Relaxed structures: P-3m1 SiTe2(0001) on P63/mmc BN(0001)

4 cells of SiTe2(0001) on 9 of BN(0001), with [2-1-10] along [11-20]; the film is strained by −0.9% and −0.9% in the plane and +1.1% along its normal. The learned potential PET-MAD placed the film on the substrate, for up to three pairs of terminations. DFT then relaxed up to 6 Å on each side of the interface, with the rest of the substrate held and the rest of the film rigid, and the same atoms of each slab alone.

The interface (54 B, 54 N, 8 Si and 16 Te atoms), relaxed in r2SCAN+rVV10:
132
Lattice="7.5069 0 0 -3.7534 6.5011 0 0 0 43.2" pbc="T T F"
N 1.268 0.723 6.579
N 3.77 0.723 6.579
N 6.272 0.723 6.579
B 0.017 1.445 6.579
B 2.519 1.445 6.579
B 5.021 1.445 6.579
N 0.016 2.89 6.579
N 2.519 2.89 6.579
N 5.021 2.89 6.579
B -1.234 3.612 6.579
B 1.268 3.612 6.579
B 3.77 3.612 6.579
N -1.235 5.057 6.579
N 1.268 5.057 6.579
N 3.77 5.057 6.579
B -2.486 5.779 6.579
B 0.017 5.779 6.579
B 2.519 5.779 6.579
B 1.242 0.713 9.902
B 3.744 0.713 9.902
B 6.246 0.713 9.902
N -0.01 1.436 9.902
N 2.493 1.436 9.902
N 4.995 1.436 9.902
B -0.01 2.88 9.902
B 2.493 2.88 9.902
B 4.995 2.88 9.902
N -1.261 3.603 9.902
N 1.241 3.603 9.902
N 3.744 3.603 9.902
B -1.261 5.047 9.902
B 1.242 5.047 9.902
B 3.744 5.047 9.902
N -2.512 5.77 9.902
N -0.01 5.77 9.902
N 2.492 5.77 9.902
N 1.251 0.722 13.271
N 3.753 0.722 13.271
N 6.256 0.722 13.271
B 0 1.445 13.271
B 2.502 1.445 13.271
B 5.005 1.445 13.271
N 0 2.889 13.271
N 2.502 2.889 13.271
N 5.005 2.889 13.271
B -1.251 3.612 13.271
B 1.251 3.612 13.271
B 3.753 3.612 13.271
N -1.251 5.056 13.271
N 1.251 5.056 13.271
N 3.753 5.056 13.271
B -2.502 5.779 13.271
B 0 5.779 13.271
B 2.502 5.779 13.271
B 1.251 0.722 16.506
B 3.753 0.722 16.506
B 6.256 0.722 16.506
N 0 1.445 16.506
N 2.502 1.445 16.506
N 5.005 1.445 16.506
B 0 2.889 16.506
B 2.502 2.889 16.506
B 5.005 2.889 16.506
N -1.251 3.612 16.506
N 1.251 3.612 16.506
N 3.753 3.612 16.506
B -1.251 5.056 16.506
B 1.251 5.056 16.506
B 3.753 5.056 16.506
N -2.502 5.779 16.506
N 0 5.779 16.506
N 2.502 5.779 16.506
N 1.25 0.731 19.835
N 3.753 0.731 19.835
N 6.255 0.731 19.835
B -0.001 1.453 19.835
B 2.502 1.453 19.835
B 5.004 1.453 19.835
N -0.001 2.898 19.836
N 2.501 2.898 19.835
N 5.004 2.898 19.836
B -1.252 3.62 19.836
B 1.25 3.62 19.835
B 3.752 3.62 19.835
N -1.252 5.065 19.836
N 1.25 5.065 19.835
N 3.752 5.065 19.835
B -2.503 5.787 19.835
B -0.001 5.787 19.836
B 2.502 5.788 19.835
B 1.238 0.735 23.127
B 3.739 0.735 23.132
N -0.013 1.458 23.145
N 2.489 1.457 23.111
B 2.489 2.901 23.135
N 1.238 3.624 23.147
B -1.265 5.07 23.145
B 3.739 5.069 23.149
N -2.517 5.792 23.131
N -0.014 5.792 23.141
B 6.242 0.736 23.154
N 4.99 1.458 23.15
B -0.013 2.902 23.152
B 4.991 2.903 23.155
N -1.265 3.625 23.163
N 3.739 3.625 23.15
B 1.237 5.069 23.152
N 2.488 5.792 23.159
Te 2.635 1.579 26.771
Te 6.387 1.575 26.77
Te 0.76 4.824 26.77
Te 4.515 4.824 26.768
Si 0.774 2.649 28.384
Si 4.53 2.649 28.382
Si -1.1 5.898 28.381
Si 2.654 5.898 28.383
Te 0.794 0.471 29.998
Te 4.546 0.471 29.998
Te -1.085 3.723 29.998
Te 2.669 3.721 30
Te 2.649 1.566 33.53
Te 6.403 1.566 33.53
Te 0.773 4.816 33.53
Te 4.526 4.816 33.53
Si 0.777 2.65 35.164
Si 4.53 2.65 35.164
Si -1.1 5.9 35.164
Si 2.653 5.9 35.164
Te 0.778 0.48 36.79
Te 4.531 0.48 36.79
Te -1.099 3.731 36.79
Te 2.654 3.731 36.79

The strained slab of P-3m1 SiTe2(0001) alone (8 Si and 16 Te atoms), relaxed in r2SCAN+rVV10:
24
Lattice="7.5069 0 0 -3.7534 6.5011 0 0 0 23.04" pbc="T T F"
Te 2.647 1.569 6.496
Te 6.401 1.568 6.497
Te 0.77 4.819 6.497
Te 4.524 4.819 6.499
Si 0.785 2.643 8.109
Si 4.538 2.642 8.109
Si -1.092 5.895 8.11
Si 2.661 5.895 8.11
Te 0.8 0.467 9.723
Te 4.554 0.467 9.724
Te -1.076 3.718 9.721
Te 2.678 3.717 9.722
Te 2.667 1.552 13.191
Te 6.42 1.552 13.191
Te 0.79 4.803 13.191
Te 4.543 4.803 13.191
Si 0.794 2.636 14.826
Si 4.548 2.636 14.826
Si -1.083 5.887 14.826
Si 2.671 5.887 14.826
Te 0.795 0.466 16.452
Te 4.548 0.466 16.452
Te -1.082 3.717 16.452
Te 2.672 3.717 16.452
